Relaxed crystal structures

Li2CdPb (Fm-3m), relaxed in r2SCAN:
{"group": "Fm-3m", "cell": {"a": 6.798}, "sites": [["Li", "8c", 0.25, 0.25, 0.25], ["Cd", "4a", 0, 0, 0], ["Pb", "4b", 0.5, 0.5, 0.5]]}

Li2MgPb (F-43m), relaxed in r2SCAN:
{"group": "F-43m", "cell": {"a": 6.866}, "sites": [["Pb", "4a", 0, 0, 0], ["Mg", "4c", 0.25, 0.25, 0.25], ["Li", "4b", 0.5, 0.5, 0.5], ["Li", "4d", 0.75, 0.75, 0.75]]}

Li2ZnPb (F-43m), relaxed in r2SCAN:
{"group": "F-43m", "cell": {"a": 6.612}, "sites": [["Pb", "4a", 0, 0, 0], ["Zn", "4c", 0.25, 0.25, 0.25], ["Li", "4b", 0.5, 0.5, 0.5], ["Li", "4d", 0.75, 0.75, 0.75]]}

Li8Zn5Pb3 (P-43m), relaxed in r2SCAN:
{"group": "P-43m", "cell": {"a": 6.471}, "sites": [["Zn", "1a", 0, 0, 0], ["Pb", "3c", 0, 0.5, 0.5], ["Zn", "4e", 0.232, 0.232, 0.232], ["Li", "1b", 0.5, 0.5, 0.5], ["Li", "3d", 0.5, 0, 0], ["Li", "4e", 0.7639, 0.7639, 0.7639]]}

Li7Zn6Pb3 (P-43m), relaxed in r2SCAN:
{"group": "P-43m", "cell": {"a": 6.471}, "sites": [["Zn", "1a", 0, 0, 0], ["Pb", "3c", 0, 0.5, 0.5], ["Zn", "4e", 0.231, 0.231, 0.231], ["Zn", "1b", 0.5, 0.5, 0.5], ["Li", "3d", 0.5, 0, 0], ["Li", "4e", 0.7619, 0.7619, 0.7619]]}

Li4Zn3Pb (I-42d), relaxed in r2SCAN:
{"group": "I-42d", "cell": {"a": 6.366, "c": 12.576}, "sites": [["Pb", "4a", 0, 0, 0], ["Zn", "4b", 0, 0, 0.5], ["Zn", "8d", 0.2885, 0.25, 0.125], ["Li", "8d", 0.7207, 0.25, 0.125], ["Li", "8c", 0, 0, 0.2393]]}

Li10Zn7Pb3 (C2), relaxed in r2SCAN:
{"group": "I2", "cell": {"a": 10.058, "b": 6.432, "c": 10.112, "beta": 89.47}, "sites": [["Pb", "2a", 0, 0, 0], ["Pb", "4c", 0.1996, -0.0039, 0.5963], ["Zn", "4c", 0.3932, -0.0056, 0.1956], ["Zn", "2b", 0, 0.2878, 0.5], ["Zn", "4c", 0.2038, 0.2475, 0.1228], ["Zn", "4c", 0.9177, 0.7222, 0.2109], ["Li", "2a", 0, 0.4928, 0], ["Li", "4c", 0.2161, 0.4988, 0.594], ["Li", "4c", 0.4041, 0.4999, 0.1892], ["Li", "2b", 0, 0.7141, 0.5], ["Li", "4c", 0.199, 0.745, 0.1175], ["Li", "4c", 0.9131, 0.2689, 0.212]]}

Li5Zn4Pb (I41/a), relaxed in r2SCAN:
{"group": "I4_1/a", "origin": 1, "cell": {"a": 9.964, "c": 6.281}, "sites": [["Pb", "4a", 0, 0, 0], ["Zn", "16f", 0.209, 0.1073, 0.2717], ["Li", "4b", 0, 0, 0.5], ["Li", "16f", 0.2158, 0.097, 0.7343]]}

Li9Zn9Pb2 (I-4), relaxed in r2SCAN:
{"group": "I-4", "cell": {"a": 9.816, "c": 6.432}, "sites": [["Pb", "2a", 0, 0, 0], ["Pb", "2c", 0, 0.5, 0.25], ["Zn", "2b", 0, 0, 0.5], ["Li", "2d", 0, 0.5, 0.75], ["Zn", "8g", 0.2051, 0.1072, 0.2768], ["Zn", "8g", 0.3902, 0.2056, 0.0255], ["Li", "8g", 0.2139, 0.0949, 0.7292], ["Li", "8g", 0.4039, 0.2155, 0.4804]]}

Li5Zn4Pb (C2), relaxed in r2SCAN:
{"group": "I2", "cell": {"a": 9.963, "b": 6.329, "c": 9.886, "beta": 90.37}, "sites": [["Zn", "2a", 0, 0, 0], ["Pb", "4c", 0.2018, -0.0066, 0.5981], ["Zn", "4c", 0.3929, -0.0039, 0.2025], ["Zn", "2b", 0, 0.2868, 0.5], ["Zn", "4c", 0.1918, 0.2253, 0.1123], ["Zn", "4c", 0.9234, 0.7453, 0.1951], ["Li", "2a", 0, 0.4896, 0], ["Li", "4c", 0.211, 0.4977, 0.6043], ["Li", "4c", 0.3945, 0.4945, 0.1858], ["Li", "2b", 0, 0.7129, 0.5], ["Li", "4c", 0.1929, 0.7616, 0.1076], ["Li", "4c", 0.9189, 0.2468, 0.2011]]}
